Relaxed structures: Pnma SrNbO3(010) on Fm-3m MgO(100)

1 cell of SrNbO3(010) on 4 of MgO(100), with [001] along [011]; the film is strained by +4.3% and +4.1% in the plane and −2.0% along its normal. The learned potential PET-MAD placed the film on the substrate, for up to three pairs of terminations. DFT then relaxed up to 6 Å on each side of the interface, with the rest of the substrate held and the rest of the film rigid, and the same atoms of each slab alone.

The interface (36 Mg, 6 Nb, 54 O and 6 Sr atoms), relaxed in r2SCAN+rVV10:
102
Lattice="5.9181 0 0 0 5.9181 0 0 0 43.2" pbc="T T F"
Mg 2.956 0 7.223
Mg 5.915 0 7.223
O 1.477 1.479 7.207
O 4.436 1.479 7.207
Mg 2.956 2.959 7.223
Mg 5.915 2.959 7.223
O 1.477 4.438 7.207
O 4.436 4.438 7.207
O 2.956 -0.001 9.33
O 5.915 -0.001 9.33
Mg 1.477 1.479 9.311
Mg 4.436 1.479 9.311
O 2.956 2.958 9.33
O 5.915 2.958 9.33
Mg 1.477 4.438 9.311
Mg 4.436 4.438 9.311
Mg 2.957 0 11.406
Mg 5.916 0 11.406
O 1.478 1.479 11.423
O 4.437 1.479 11.423
Mg 2.957 2.959 11.406
Mg 5.916 2.959 11.406
O 1.478 4.438 11.423
O 4.437 4.438 11.423
O 0 0 13.506
O 2.959 0 13.506
Mg 1.48 1.48 13.506
Mg 4.439 1.48 13.506
O 0 2.959 13.506
O 2.959 2.959 13.506
Mg 1.48 4.439 13.506
Mg 4.439 4.439 13.506
Mg 0 0 15.598
Mg 2.959 0 15.598
O 1.48 1.48 15.598
O 4.439 1.48 15.598
Mg 0 2.959 15.598
Mg 2.959 2.959 15.598
O 1.48 4.439 15.598
O 4.439 4.439 15.598
O 0 0 17.691
O 2.959 0 17.691
Mg 1.48 1.48 17.691
Mg 4.439 1.48 17.691
O 0 2.959 17.691
O 2.959 2.959 17.691
Mg 1.48 4.439 17.691
Mg 4.439 4.439 17.691
Mg 0 0 19.791
Mg 2.959 0 19.791
O 1.48 1.479 19.79
O 4.439 1.479 19.786
Mg 0 2.959 19.791
Mg 2.959 2.959 19.791
O 1.48 4.438 19.786
O 4.439 4.438 19.79
O 0 0 21.892
O 2.96 0 21.894
Mg 1.479 1.48 21.871
Mg 4.44 1.48 21.899
O 0 2.959 21.892
O 2.96 2.959 21.893
Mg 1.479 4.438 21.899
Mg 4.44 4.438 21.871
O 4.442 1.48 23.912
O 1.478 4.438 23.912
Mg 0.001 0 24.024
Mg 2.96 0 24.017
Mg 0.001 2.959 24.024
Mg 2.96 2.959 24.018
O 1.476 1.48 24.083
O 4.444 4.438 24.083
O 0.001 0 26.249
Nb 1.496 1.478 26.244
O 2.961 2.958 26.195
Nb 4.425 4.44 26.244
O 2.961 5.917 26.188
O 0.001 2.958 26.255
Sr 4.452 1.482 27.982
Sr 1.47 4.438 27.981
O 1.59 1.462 28.177
O 4.332 4.444 28.178
O 5.902 0.012 30.042
O 0.021 2.972 30.009
Nb 1.467 1.468 30.133
Nb 4.455 4.424 30.135
O 2.983 2.931 30.265
O 2.939 5.89 30.288
Sr 4.425 1.417 32.031
Sr 1.492 4.377 32.03
O 1.217 1.55 32.132
O 4.709 4.443 32.132
O 2.936 0 33.863
O 2.982 2.955 33.923
Nb 1.446 1.534 34.121
Nb 4.47 4.482 34.125
O 5.863 0.087 34.245
O 0.053 3.041 34.295
Sr 4.267 1.603 35.715
Sr 1.646 4.637 35.724
O 1.836 1.308 36.014
O 4.085 4.395 36.019

The strained slab of Pnma SrNbO3(010) alone (6 Nb, 18 O and 6 Sr atoms), relaxed in r2SCAN+rVV10:
30
Lattice="5.9181 0 0 0 5.9181 0 0 0 23.04" pbc="T T F"
O 2.955 2.954 6.621
O 2.958 5.912 6.609
Nb 1.502 1.473 6.685
O 5.916 2.954 6.73
Nb 4.41 4.437 6.686
O 5.915 5.913 6.72
Sr 4.45 1.478 8.352
Sr 1.46 4.434 8.351
O 1.61 1.452 8.572
O 4.309 4.439 8.572
O 5.907 0.001 10.44
O 0.014 2.961 10.407
Nb 1.468 1.461 10.533
Nb 4.453 4.418 10.535
O 2.978 2.929 10.671
O 2.944 5.888 10.694
Sr 4.425 1.409 12.422
Sr 1.492 4.37 12.421
O 1.217 1.543 12.523
O 4.71 4.436 12.523
O 2.982 2.947 14.314
O 2.936 5.911 14.254
Nb 1.446 1.527 14.511
Nb 4.47 4.475 14.516
O 5.863 0.08 14.636
O 0.053 3.034 14.686
Sr 4.267 1.596 16.106
Sr 1.646 4.63 16.114
O 1.836 1.301 16.405
O 4.085 4.387 16.41

The interface (36 Mg, 6 Nb, 54 O and 6 Sr atoms), relaxed in r2SCAN+rVV10:
102
Lattice="5.9181 0 0 0 5.9181 0 0 0 43.2" pbc="T T F"
Mg 2.956 0 7.111
Mg 5.915 0 7.111
O 1.477 1.479 7.095
O 4.436 1.479 7.095
Mg 2.956 2.959 7.111
Mg 5.915 2.959 7.111
O 1.477 4.438 7.095
O 4.436 4.438 7.095
O 2.956 -0.001 9.218
O 5.915 -0.001 9.218
Mg 1.477 1.479 9.199
Mg 4.436 1.479 9.199
O 2.956 2.958 9.218
O 5.915 2.958 9.218
Mg 1.477 4.438 9.199
Mg 4.436 4.438 9.199
Mg 2.957 0 11.294
Mg 5.916 0 11.294
O 1.478 1.479 11.311
O 4.437 1.479 11.311
Mg 2.957 2.959 11.294
Mg 5.916 2.959 11.294
O 1.478 4.438 11.311
O 4.437 4.438 11.311
O 0 0 13.394
O 2.959 0 13.394
Mg 1.48 1.48 13.394
Mg 4.439 1.48 13.394
O 0 2.959 13.394
O 2.959 2.959 13.394
Mg 1.48 4.439 13.394
Mg 4.439 4.439 13.394
Mg 0 0 15.486
Mg 2.959 0 15.486
O 1.48 1.48 15.486
O 4.439 1.48 15.486
Mg 0 2.959 15.486
Mg 2.959 2.959 15.486
O 1.48 4.439 15.486
O 4.439 4.439 15.486
O 0 0 17.578
O 2.959 0 17.578
Mg 1.48 1.48 17.578
Mg 4.439 1.48 17.578
O 0 2.959 17.578
O 2.959 2.959 17.578
Mg 1.48 4.439 17.578
Mg 4.439 4.439 17.578
Mg 2.959 0.001 19.69
O 1.478 1.479 19.68
O 4.441 1.479 19.683
Mg 0.001 2.96 19.691
Mg 2.959 2.957 19.666
O 1.482 4.438 19.68
O 4.438 4.438 19.683
Mg 0.001 5.916 19.666
O 2.956 0.006 21.792
Mg 1.474 1.477 21.788
Mg 4.446 1.479 21.793
O 0.007 2.964 21.793
O 2.954 2.952 21.758
Mg 1.487 4.438 21.789
Mg 4.432 4.437 21.793
O 0.006 5.912 21.758
Mg 2.951 2.935 23.713
Mg 0.006 5.893 23.712
O 4.464 1.481 23.937
O 4.415 4.434 23.942
O 1.459 1.474 23.998
O 1.503 4.438 23.988
Mg 2.982 0.033 24.19
Mg 5.907 2.993 24.189
O 3.216 0.16 26.302
O 5.727 3.128 26.303
Sr 3.141 3.49 26.649
Sr 5.853 0.529 26.65
O 1.592 1.892 28.087
O 1.463 4.847 28.106
Nb 2.976 0.398 28.211
Nb 0.082 3.354 28.212
O 4.484 1.814 28.401
O 4.489 4.778 28.409
O 2.776 0.337 30.178
O 0.271 3.263 30.177
Sr 0.034 0.301 30.331
Sr 3.017 3.259 30.329
O 4.444 4.71 32.03
O 4.525 1.747 32.053
Nb 2.995 0.307 32.181
Nb 0.056 3.263 32.18
O 1.563 1.829 32.298
O 1.487 4.784 32.274
O 3.125 0.292 34.147
O 5.839 3.273 34.146
Sr 0.061 0.348 34.337
Sr 2.988 3.305 34.336
Nb 3.027 0.344 36.041
O 1.532 1.812 35.994
Nb 0.02 3.306 36.04
O 1.516 4.764 36.005
O 4.475 1.807 36.092
O 4.49 4.773 36.098

The strained slab of Pnma SrNbO3(010) alone (6 Nb, 18 O and 6 Sr atoms), relaxed in r2SCAN+rVV10:
30
Lattice="5.9181 0 0 0 5.9181 0 0 0 23.04" pbc="T T F"
O 3.328 0.562 6.637
O 5.667 3.032 6.636
Sr 5.825 0.455 6.961
Sr 3.168 3.134 6.961
O 1.537 4.754 8.261
Nb 2.986 0.293 8.506
O 1.539 1.795 8.469
Nb 0.091 3.292 8.506
O 4.496 4.753 8.628
O 4.5 1.794 8.837
O 2.778 0.26 10.487
O 0.3 3.348 10.487
Sr 0.045 0.299 10.641
Sr 3.034 3.234 10.644
O 4.459 4.717 12.338
O 4.54 1.754 12.361
Nb 3.01 0.314 12.489
Nb 0.071 3.27 12.488
O 1.579 1.836 12.606
O 1.503 4.791 12.582
O 3.141 0.299 14.455
O 5.854 3.28 14.454
Sr 0.076 0.355 14.645
Sr 3.003 3.312 14.644
Nb 3.043 0.351 16.349
O 1.547 1.819 16.302
Nb 0.035 3.313 16.347
O 1.531 4.771 16.312
O 4.49 1.814 16.4
O 4.505 4.78 16.406
